Relaxed structures from a DFT study of these cases:
- tetrakis(dimethylamido)hafnium adsorbed on a full inhibitor layer of CF3COOH (bound by CF3COOH + OH* → C2O2F3* + H2O; 4.2 per nm²) on amorphous HfO2 with 6.7 OH per nm²
- the reaction Hf(NMe2)4 → HfC8H24N4(H)* (in which the surface's O-H bond parts, with what it took from the surface in brackets; Hf(NMe2)4 = tetrakis(dimethylamido)hafnium) at a full inhibitor layer of CF3COOH (bound by CF3COOH + OH* → C2O2F3* + H2O; 4.2 per nm²) on amorphous HfO2 with 6.7 OH per nm²
- the reaction [C2F3O2]* + Hf(NMe2)4 → NMe2* + [C2F3O2]Hf(NMe2)3* (Hf(NMe2)4 = tetrakis(dimethylamido)hafnium) at a full inhibitor layer of CF3COOH (bound by CF3COOH + OH* → C2O2F3* + H2O; 4.2 per nm²) on amorphous HfO2 with 6.7 OH per nm²
- the reaction O-H* + Hf(NMe2)4 → O-Hf(NMe2)3* + HNMe2 (Hf(NMe2)4 = tetrakis(dimethylamido)hafnium) at a full inhibitor layer of CF3COOH (bound by CF3COOH + OH* → C2O2F3* + H2O; 4.2 per nm²) on amorphous HfO2 with 6.7 OH per nm²
- tetrakis(dimethylamido)hafnium adsorbed on a full inhibitor layer of CF3COOH (bound by CF3COOH + OH* → C2O2F3* + H2O; 4.2 per nm²), less one molecule per cell, on amorphous HfO2 with 6.7 OH per nm²
- the reaction Hf(NMe2)4 → HfC8H24N4(H)* (in which the surface's O-H bond parts, with what it took from the surface in brackets; Hf(NMe2)4 = tetrakis(dimethylamido)hafnium) at a full inhibitor layer of CF3COOH (bound by CF3COOH + OH* → C2O2F3* + H2O; 4.2 per nm²), less one molecule per cell, on amorphous HfO2 with 6.7 OH per nm²
- the reaction [C2F3O2]* + Hf(NMe2)4 → NMe2* + [C2F3O2]Hf(NMe2)3* (Hf(NMe2)4 = tetrakis(dimethylamido)hafnium) at a full inhibitor layer of CF3COOH (bound by CF3COOH + OH* → C2O2F3* + H2O; 4.2 per nm²), less one molecule per cell, on amorphous HfO2 with 6.7 OH per nm²
- the reaction O-H* + Hf(NMe2)4 → O-Hf(NMe2)3* + HNMe2 (Hf(NMe2)4 = tetrakis(dimethylamido)hafnium) at a full inhibitor layer of CF3COOH (bound by CF3COOH + OH* → C2O2F3* + H2O; 4.2 per nm²), less one molecule per cell, on amorphous HfO2 with 6.7 OH per nm²

They can include metastable forms and reference structures, such as a clean host or a free molecule. Learned potentials proposed many of the starting structures, and made any amorphous part.

A slab (C8F12H10Hf28O67), relaxed in r2SCAN+rVV10 with the first 49 atoms held:
125
Lattice="11.0452 0 0 -0.3012 10.8186 0 0 0 27.5" pbc="T T F"
H 3.936 6.808 6
O 4.147 7.473 6.655
H 0.503 1.544 7.021
H 2.618 3.776 7.005
O 1.034 0.885 7.479
O 1.971 3.436 7.627
H 6.892 8.544 7.691
O 1.544 9.102 7.869
O 9.528 8.735 8.066
Hf 3.057 7.979 8.209
H 4.377 10.627 8.22
O 2.018 6.307 8.3
O 4.565 9.685 8.312
O 6.901 8.257 8.61
Hf -0.088 9.996 8.559
O 10.165 4.413 8.75
Hf 2.333 1.742 8.914
O 4.261 1.958 8.916
Hf 1.026 4.792 8.981
H 6.879 6.044 8.958
O 9.872 0.572 9.287
O 6.962 5.309 9.578
O 7.571 2.533 9.751
Hf 8.725 8.243 9.782
O 1.72 0.124 9.932
Hf 5.617 9.168 10.042
O 1.548 3.061 10.13
Hf 8.717 4.309 10.109
O 3.958 7.954 10.117
Hf 5.618 2.347 10.356
O 9.403 6.454 10.389
O 10.53 9.066 10.431
O 5.564 0.263 10.567
Hf 8.797 1.012 10.78
O 7.66 9.826 10.836
O 0.983 5.385 10.872
O 5.046 4.194 10.951
O 6.887 7.56 10.973
O 9.74 2.813 11.215
Hf 6.206 5.764 11.69
O 1.466 8.172 11.661
Hf 0.733 10.249 11.7
Hf -0.152 6.857 11.828
Hf 0.517 3.438 11.92
O 7.726 4.499 11.956
O 4.279 2.079 12.061
O 6.846 1.814 12.203
Hf 3.387 7.977 12.179
O 5.192 9.052 12.168
O 9.985 0.197 12.244
O 1.028 1.487 12.36
O 4.175 6.131 12.356
O 10.274 5.05 12.576
O 2.817 10.171 12.578
Hf 5.186 0.313 12.682
Hf 4.033 3.958 12.777
O 9.377 8.106 12.788
Hf 7.355 8.716 12.786
O 2.086 4.088 13.233
O 6.787 6.862 13.454
Hf 7.481 3.173 13.551
O 5.803 4.38 13.56
O 6.657 10.463 13.61
O 0.412 9.903 13.695
O 0.398 6.845 13.921
Hf 10.763 1.057 14.01
O -0.025 3.141 14.064
O 8.836 1.761 14.185
O 2.89 8.07 14.212
O 4.354 0.248 14.627
Hf 10.32 5.114 14.555
Hf 10.091 8.606 14.731
Hf 2.24 10.024 14.656
O 3.884 3.097 14.792
O 8.351 4.709 14.755
H 5.792 4.933 14.941
O 7.879 8.656 14.921
O 1.683 1.15 15.042
O 6.475 2.01 14.971
Hf 1.839 3.196 15.121
Hf 7.882 0.31 15.275
Hf 7.54 6.599 15.305
O 9.538 10.498 15.302
Hf 1.77 6.915 15.508
O 9.547 6.787 15.604
O 0.901 4.952 15.752
O 3.412 5.826 15.806
O 0.834 8.701 15.813
O 5.987 5.342 15.869
Hf 4.803 1.689 15.968
O 10.712 2.173 16.386
O 3.167 9.351 16.645
O 6.333 0.118 16.681
O 8.606 1.64 16.997
O 2.968 3.162 17.022
C 9.697 2.257 17.095
Hf 4.4 4.86 17.098
O 5.533 3.073 17.437
H 6.497 3.138 17.428
O 7.161 7.235 17.358
O 3.76 0.567 17.517
H 6.51 0.054 17.625
C 3.455 10.127 17.565
F 9.346 4.519 17.676
O 1.532 6.85 17.707
H 2.551 2.891 17.849
C 9.747 3.336 18.209
O 5.628 5.983 18.44
C 6.587 6.787 18.37
O 3.019 5.432 18.63
C 1.982 6.147 18.624
F -0.055 3.51 18.677
F 3.942 8.202 18.892
C 3.837 9.532 18.936
F 8.944 3.066 19.234
F 5.03 10.018 19.334
F 7.779 8.421 19.629
F -0.107 6.321 19.749
C 7.159 7.247 19.735
F 2.929 9.861 19.852
C 1.203 6.205 19.961
F 8.05 6.328 20.141
F 1.42 5.12 20.704
F 1.616 7.28 20.652
F 6.204 7.347 20.656

A slab (C8F12H10Hf28O67), relaxed in r2SCAN+rVV10 with the first 49 atoms held:
125
Lattice="11.0452 0 0 -0.3012 10.8186 0 0 0 27.5" pbc="T T F"
H 3.936 6.808 6
O 4.147 7.473 6.655
H 0.503 1.544 7.021
H 2.618 3.776 7.005
O 1.034 0.885 7.479
O 1.971 3.436 7.627
H 6.892 8.544 7.691
O 1.544 9.102 7.869
O 9.528 8.735 8.066
Hf 3.057 7.979 8.209
H 4.377 10.627 8.22
O 2.018 6.307 8.3
O 4.565 9.685 8.312
O 6.901 8.257 8.61
Hf -0.088 9.996 8.559
O 10.165 4.413 8.75
Hf 2.333 1.742 8.914
O 4.261 1.958 8.916
Hf 1.026 4.792 8.981
H 6.879 6.044 8.958
O 9.872 0.572 9.287
O 6.962 5.309 9.578
O 7.571 2.533 9.751
Hf 8.725 8.243 9.782
O 1.72 0.124 9.932
Hf 5.617 9.168 10.042
O 1.548 3.061 10.13
Hf 8.717 4.309 10.109
O 3.958 7.954 10.117
Hf 5.618 2.347 10.356
O 9.403 6.454 10.389
O 10.53 9.066 10.431
O 5.564 0.263 10.567
Hf 8.797 1.012 10.78
O 7.66 9.826 10.836
O 0.983 5.385 10.872
O 5.046 4.194 10.951
O 6.887 7.56 10.973
O 9.74 2.813 11.215
Hf 6.206 5.764 11.69
O 1.466 8.172 11.661
Hf 0.733 10.249 11.7
Hf -0.152 6.857 11.828
Hf 0.517 3.438 11.92
O 7.726 4.499 11.956
O 4.279 2.079 12.061
O 6.846 1.814 12.203
Hf 3.387 7.977 12.179
O 5.192 9.052 12.168
O 9.986 0.196 12.244
O 1.027 1.487 12.361
O 4.175 6.131 12.357
O 10.273 5.049 12.574
O 2.817 10.171 12.579
Hf 5.184 0.312 12.682
Hf 4.032 3.958 12.777
O 9.378 8.105 12.787
Hf 7.355 8.717 12.785
O 2.084 4.09 13.234
O 6.788 6.862 13.452
Hf 7.481 3.171 13.552
O 5.803 4.379 13.561
O 6.654 10.462 13.611
O 0.413 9.904 13.695
O 0.398 6.846 13.921
Hf 10.761 1.056 14.01
O -0.027 3.141 14.067
O 8.834 1.756 14.188
O 2.889 8.072 14.213
O 4.353 0.251 14.627
Hf 10.32 5.115 14.552
Hf 10.092 8.607 14.73
Hf 2.24 10.025 14.658
O 3.882 3.095 14.789
O 8.353 4.708 14.758
H 5.795 4.934 14.939
O 7.882 8.657 14.915
O 1.675 1.154 15.049
O 6.477 2.01 14.974
Hf 1.839 3.199 15.122
Hf 7.878 0.304 15.279
Hf 7.541 6.602 15.304
O 9.539 10.497 15.304
Hf 1.77 6.916 15.51
O 9.549 6.786 15.609
O 0.897 4.955 15.754
O 3.411 5.826 15.806
O 0.834 8.701 15.814
O 5.99 5.346 15.866
Hf 4.803 1.693 15.968
O 10.69 2.185 16.403
O 3.168 9.355 16.646
O 6.323 0.111 16.687
O 8.59 1.615 17.002
O 2.971 3.172 17.022
C 9.674 2.246 17.11
Hf 4.406 4.867 17.099
O 7.133 7.279 17.333
O 5.538 3.08 17.433
H 6.501 3.159 17.412
O 3.739 0.58 17.504
H 6.526 0.093 17.628
C 3.439 10.141 17.562
O 1.543 6.855 17.714
H 2.559 2.897 17.85
F 8.984 4.383 17.851
C 9.685 3.29 18.257
O 5.637 6 18.435
C 6.561 6.841 18.352
F 10.923 3.697 18.557
O 3.037 5.443 18.634
C 1.998 6.157 18.631
F 3.994 8.238 18.891
C 3.795 9.56 18.945
F 9.11 2.834 19.367
F 4.924 10.122 19.409
F 7.528 8.642 19.568
C 7.101 7.384 19.699
F -0.058 6.452 19.797
F 2.815 9.809 19.813
C 1.237 6.206 19.979
F 8.14 6.621 20.07
F 1.364 5.061 20.652
F 1.755 7.193 20.728
F 6.18 7.343 20.656

A slab (C16F12H34Hf29N4O67), relaxed in r2SCAN+rVV10 with the first 49 atoms held:
162
Lattice="11.0452 0 0 -0.3012 10.8186 0 0 0 32.5" pbc="T T F"
H 3.936 6.808 6
O 4.147 7.473 6.655
H 0.503 1.544 7.021
H 2.618 3.776 7.005
O 1.034 0.885 7.479
O 1.971 3.436 7.627
H 6.892 8.544 7.691
O 1.544 9.102 7.869
O 9.528 8.735 8.066
Hf 3.057 7.979 8.209
H 4.377 10.627 8.22
O 2.018 6.307 8.3
O 4.565 9.685 8.312
O 6.901 8.257 8.61
Hf -0.088 9.996 8.559
O 10.165 4.413 8.75
Hf 2.333 1.742 8.914
O 4.261 1.958 8.916
Hf 1.026 4.792 8.981
H 6.879 6.044 8.958
O 9.872 0.572 9.287
O 6.962 5.309 9.578
O 7.571 2.533 9.751
Hf 8.725 8.243 9.782
O 1.72 0.124 9.932
Hf 5.617 9.168 10.042
O 1.548 3.061 10.13
Hf 8.717 4.309 10.109
O 3.958 7.954 10.117
Hf 5.618 2.347 10.356
O 9.403 6.454 10.389
O 10.53 9.066 10.431
O 5.564 0.263 10.567
Hf 8.797 1.012 10.78
O 7.66 9.826 10.836
O 0.983 5.385 10.872
O 5.046 4.194 10.951
O 6.887 7.56 10.973
O 9.74 2.813 11.216
Hf 6.206 5.764 11.69
O 1.466 8.172 11.661
Hf 0.733 10.249 11.7
Hf -0.152 6.857 11.828
Hf 0.517 3.438 11.92
O 7.726 4.499 11.956
O 4.279 2.079 12.061
O 6.846 1.814 12.203
Hf 3.387 7.977 12.179
O 5.192 9.052 12.168
O 9.995 0.192 12.229
O 1.04 1.487 12.365
O 4.172 6.135 12.362
O 10.277 5.049 12.595
O 2.825 10.158 12.586
Hf 5.188 0.318 12.685
Hf 4.035 3.955 12.767
O 9.372 8.113 12.76
Hf 7.348 8.723 12.785
O 2.082 4.087 13.209
O 6.77 6.864 13.439
Hf 7.471 3.188 13.554
O 5.795 4.388 13.583
O 6.645 10.469 13.622
O 0.418 9.907 13.686
O 0.393 6.871 13.93
Hf 10.75 1.052 13.982
O -0.022 3.13 14.085
O 8.831 1.759 14.174
O 2.906 8.051 14.258
O 4.341 0.311 14.622
Hf 10.349 5.121 14.568
Hf 2.249 10.038 14.645
O 3.855 3.073 14.726
Hf 10.079 8.6 14.707
O 8.353 4.697 14.782
O 7.888 8.644 14.883
O 6.498 2.045 15.002
O 1.642 1.134 15.094
Hf 1.855 3.177 15.104
H 5.658 4.969 15.162
Hf 7.874 0.328 15.286
Hf 7.527 6.562 15.27
O 9.54 10.509 15.285
O 9.535 6.785 15.57
Hf 1.759 6.986 15.616
O 1.013 4.979 15.679
O 0.818 8.746 15.815
Hf 4.806 1.754 15.972
O 5.885 5.458 16.008
O 10.69 2.309 16.582
O 3.299 6.185 16.597
O 6.287 0.146 16.677
O 3.097 9.492 16.665
O 3.02 3.3 17.011
O 8.69 1.391 17.079
H 6.55 3.293 17.188
C 9.882 1.74 17.319
O 7.303 7.333 17.255
O 5.611 3.177 17.379
Hf 4.444 4.995 17.529
H 6.528 0.173 17.608
O 3.748 0.686 17.581
O 0.73 6.822 17.631
C 3.169 10.281 17.62
F 9.734 4.863 17.68
H 2.567 2.938 17.784
C 6.498 7.403 18.196
C 0.685 5.91 18.458
O 5.525 6.661 18.457
C 10.355 1.322 18.733
F 7.737 9.372 18.71
C 10.293 5.407 18.787
F 10.051 10.808 18.833
F 0.561 1.752 18.987
O 1.657 5.325 19.014
C 2.749 9.718 18.993
F 3.07 8.423 19.116
F 1.419 9.828 19.081
H 4.299 2.402 19.231
F 9.502 6.41 19.174
C 6.801 8.557 19.189
F 5.704 9.295 19.423
H 2.66 2.977 19.611
F 9.553 1.805 19.695
N 4.181 4.496 19.731
F 10.275 4.458 19.725
C 3.722 3.086 19.858
H 6.177 3.773 19.996
F 3.289 10.39 20.014
C 5.484 4.508 20.431
H 5.951 5.487 20.396
F 7.235 8.06 20.353
H 4.894 7.238 20.679
H 10.718 8.162 20.698
H 3.827 2.744 20.892
H 1.412 8.271 21.002
H 0.616 3.057 21.096
Hf 2.31 5.441 21.102
C 0.475 7.871 21.391
H 5.354 4.24 21.488
N 0.571 6.436 21.576
C 4.666 7.449 21.72
H 1.71 1.858 21.795
H 9.524 6.161 21.788
H 4.492 8.532 21.807
C 1.189 2.808 21.993
N 3.509 6.698 22.136
N 2.112 3.869 22.338
C 10.469 5.941 22.307
H 5.552 7.209 22.325
H 0.277 8.378 22.348
H 10.527 4.862 22.45
H 0.465 2.627 22.8
H 10.404 6.412 23.301
H 3.414 2.638 23.451
C 3.08 7.099 23.465
H 2.844 8.173 23.5
C 2.84 3.572 23.553
H 3.54 4.374 23.787
H 2.19 6.549 23.776
H 3.872 6.913 24.205
H 2.161 3.442 24.408

A slab (C16F12H34Hf29N4O67), relaxed in r2SCAN+rVV10 with the first 49 atoms held:
162
Lattice="11.0452 0 0 -0.3012 10.8186 0 0 0 32.5" pbc="T T F"
H 3.936 6.808 6
O 4.147 7.473 6.655
H 0.503 1.544 7.021
H 2.618 3.776 7.005
O 1.034 0.885 7.479
O 1.971 3.436 7.627
H 6.892 8.544 7.691
O 1.544 9.102 7.869
O 9.528 8.735 8.066
Hf 3.057 7.979 8.209
H 4.377 10.627 8.22
O 2.018 6.307 8.3
O 4.565 9.685 8.312
O 6.901 8.257 8.61
Hf -0.088 9.996 8.559
O 10.165 4.413 8.75
Hf 2.333 1.742 8.914
O 4.261 1.958 8.916
Hf 1.026 4.792 8.981
H 6.879 6.044 8.958
O 9.872 0.572 9.287
O 6.962 5.309 9.578
O 7.571 2.533 9.751
Hf 8.725 8.243 9.782
O 1.72 0.124 9.932
Hf 5.617 9.168 10.042
O 1.548 3.061 10.13
Hf 8.717 4.309 10.109
O 3.958 7.954 10.117
Hf 5.618 2.347 10.356
O 9.403 6.454 10.389
O 10.53 9.066 10.431
O 5.564 0.263 10.567
Hf 8.797 1.012 10.78
O 7.66 9.826 10.836
O 0.983 5.385 10.872
O 5.046 4.194 10.951
O 6.887 7.56 10.973
O 9.74 2.813 11.216
Hf 6.206 5.764 11.69
O 1.466 8.172 11.661
Hf 0.733 10.249 11.7
Hf -0.152 6.857 11.828
Hf 0.517 3.438 11.92
O 7.726 4.499 11.956
O 4.279 2.079 12.061
O 6.846 1.814 12.203
Hf 3.387 7.977 12.179
O 5.192 9.052 12.168
O 9.997 0.185 12.219
O 1.04 1.487 12.355
O 4.174 6.135 12.361
O 10.274 5.048 12.595
O 2.816 10.164 12.583
Hf 5.186 0.315 12.685
Hf 4.026 3.957 12.77
O 9.373 8.109 12.775
Hf 7.352 8.72 12.788
O 2.07 4.099 13.22
O 6.776 6.865 13.455
Hf 7.466 3.19 13.555
O 5.785 4.381 13.592
O 6.652 10.463 13.621
O 0.416 9.895 13.685
O 0.39 6.858 13.929
Hf 10.744 1.048 13.956
O -0.031 3.123 14.081
O 8.833 1.762 14.182
O 2.909 8.065 14.242
O 4.336 0.272 14.623
Hf 10.325 5.109 14.573
O 3.825 3.044 14.709
Hf 10.09 8.595 14.721
Hf 2.232 10.034 14.658
O 8.333 4.712 14.788
O 7.894 8.658 14.903
O 6.489 2.015 14.969
O 1.604 1.134 15.095
Hf 1.832 3.18 15.119
H 5.694 4.982 15.196
Hf 7.876 0.323 15.29
Hf 7.524 6.599 15.301
O 9.553 10.512 15.273
O 9.536 6.783 15.604
Hf 1.784 6.949 15.561
O 0.967 4.969 15.702
O 0.831 8.714 15.82
Hf 4.789 1.753 15.934
O 5.938 5.455 16.045
O 3.375 6.024 16.311
O 10.647 2.484 16.635
O 6.296 0.149 16.678
O 3.099 9.45 16.703
O 2.994 3.27 17.032
H 6.518 3.363 17.012
O 8.739 1.372 17.079
C 9.963 1.658 17.245
O 5.6 3.201 17.265
O 7.243 7.408 17.307
O 3.701 0.708 17.467
Hf 4.436 4.979 17.511
H 6.526 0.108 17.612
C 3.35 10.274 17.587
O 1.168 6.792 17.709
H 2.544 2.843 17.772
F 10.148 5.181 18.092
F 10.184 10.347 18.212
C 6.546 7.257 18.326
C 10.635 0.844 18.388
F 0.91 1.092 18.481
C 1.365 5.858 18.487
O 5.513 6.568 18.489
C 0.107 5.069 18.959
O 2.481 5.469 18.961
C 3.65 9.79 19.014
F 0.394 3.769 19.106
F 3.543 8.478 19.148
H 4.58 2.146 19.275
F 7.521 9.214 19.279
F 4.914 10.146 19.341
H 6.651 3.527 19.383
F 10.077 1.162 19.572
C 7.111 7.98 19.578
H 3.028 2.889 19.663
N 4.67 4.243 19.717
C 4.099 2.901 19.903
F 2.834 10.396 19.885
F 8.174 7.281 20.016
C 6.088 4.139 20.099
F 10.722 5.537 20.14
H 1.428 7.546 20.137
H 6.55 5.122 20.162
F 6.226 8.047 20.571
H 4.214 2.562 20.949
H 6.186 3.665 21.081
H 2.035 1.931 21.17
Hf 3.178 5.036 21.246
C 1.559 7.739 21.198
H 1.781 8.807 21.299
H 0.333 2.304 21.446
H 0.592 7.566 21.698
C 1.35 2.463 21.827
N 2.616 6.936 21.792
N 1.653 3.879 21.923
H 5.708 6.27 22.124
H 10.708 4.305 22.503
H 1.403 1.986 22.818
C 0.693 4.491 22.837
N 4.456 4.712 22.788
H 6.564 4.942 22.927
C 5.639 5.536 22.932
H 0.839 5.569 22.904
H 3.299 8.505 23.041
C 2.891 7.485 23.112
H 3.593 6.865 23.664
H 1.967 7.555 23.71
H 3.441 3.166 23.771
H 0.792 4.067 23.848
H 5.209 3.11 23.948
C 4.335 3.779 23.887
H 5.622 6.098 23.879
H 4.269 4.305 24.853

A slab (C8F12H10Hf28O67), relaxed in r2SCAN+rVV10 with the first 49 atoms held:
125
Lattice="11.0452 0 0 -0.3012 10.8186 0 0 0 27.5" pbc="T T F"
H 3.936 6.808 6
O 4.147 7.473 6.655
H 0.503 1.544 7.021
H 2.618 3.776 7.005
O 1.034 0.885 7.479
O 1.971 3.436 7.627
H 6.892 8.544 7.691
O 1.544 9.102 7.869
O 9.528 8.735 8.066
Hf 3.057 7.979 8.209
H 4.377 10.627 8.22
O 2.018 6.307 8.3
O 4.565 9.685 8.312
O 6.901 8.257 8.61
Hf -0.088 9.996 8.559
O 10.165 4.413 8.75
Hf 2.333 1.742 8.914
O 4.261 1.958 8.916
Hf 1.026 4.792 8.981
H 6.879 6.044 8.958
O 9.872 0.572 9.287
O 6.962 5.309 9.578
O 7.571 2.533 9.751
Hf 8.725 8.243 9.782
O 1.72 0.124 9.932
Hf 5.617 9.168 10.042
O 1.548 3.061 10.13
Hf 8.717 4.309 10.109
O 3.958 7.954 10.117
Hf 5.618 2.347 10.356
O 9.403 6.454 10.389
O 10.53 9.066 10.431
O 5.564 0.263 10.567
Hf 8.797 1.012 10.78
O 7.66 9.826 10.836
O 0.983 5.385 10.872
O 5.046 4.194 10.951
O 6.887 7.56 10.973
O 9.74 2.813 11.215
Hf 6.206 5.764 11.69
O 1.466 8.172 11.661
Hf 0.733 10.249 11.7
Hf -0.152 6.857 11.828
Hf 0.517 3.438 11.92
O 7.726 4.499 11.956
O 4.279 2.079 12.061
O 6.846 1.814 12.203
Hf 3.387 7.977 12.179
O 5.192 9.052 12.168
O 9.992 0.182 12.221
O 1.036 1.484 12.349
O 4.171 6.131 12.359
O 10.281 5.045 12.589
O 2.817 10.176 12.579
Hf 5.18 0.312 12.686
Hf 4.027 3.956 12.779
O 9.374 8.108 12.786
Hf 7.352 8.724 12.79
O 2.077 4.077 13.232
O 6.781 6.873 13.456
Hf 7.478 3.174 13.557
O 5.798 4.379 13.565
O 6.647 10.464 13.631
O 0.414 9.898 13.685
O 0.389 6.849 13.924
Hf 10.749 1.049 13.952
O -0.031 3.123 14.078
O 8.835 1.754 14.179
O 2.891 8.089 14.216
O 4.331 0.278 14.63
Hf 10.317 5.097 14.572
Hf 10.092 8.605 14.732
Hf 2.23 10.034 14.662
O 3.868 3.085 14.782
O 8.341 4.717 14.756
O 7.897 8.669 14.921
O 6.491 2.022 14.998
H 5.791 4.939 14.958
O 1.598 1.15 15.09
Hf 1.828 3.191 15.136
Hf 7.886 0.32 15.302
Hf 7.54 6.608 15.303
O 9.564 10.521 15.288
Hf 1.771 6.926 15.504
O 9.548 6.782 15.616
O 0.924 4.967 15.737
O 3.424 5.855 15.819
O 0.829 8.707 15.811
O 5.99 5.355 15.88
Hf 4.804 1.707 15.982
O 10.608 2.584 16.644
O 6.311 0.13 16.69
O 3.13 9.394 16.657
O 2.978 3.181 17.026
O 8.731 1.41 17.066
Hf 4.398 4.893 17.119
C 9.944 1.734 17.246
O 7.136 7.292 17.326
O 5.544 3.109 17.433
H 6.503 3.2 17.378
O 3.745 0.609 17.522
H 6.519 0.07 17.629
C 3.394 10.173 17.582
O 1.516 6.853 17.7
H 2.558 2.874 17.839
C 6.534 6.902 18.347
C 10.638 0.967 18.405
F 0.929 1.12 18.372
O 5.608 6.064 18.441
F 10.075 10.477 18.364
O 3.009 5.453 18.637
C 1.936 6.114 18.6
F 3.902 8.26 18.914
C 3.676 9.577 18.976
F 7.397 8.79 19.5
F 4.762 10.153 19.513
F 10.204 1.445 19.583
C 7.044 7.515 19.676
F 0.537 4.674 19.809
C 1.036 5.925 19.843
F 2.638 9.789 19.786
F 0.022 6.781 19.859
F 8.127 6.824 20.063
F 6.132 7.449 20.638
F 1.737 6.064 20.969
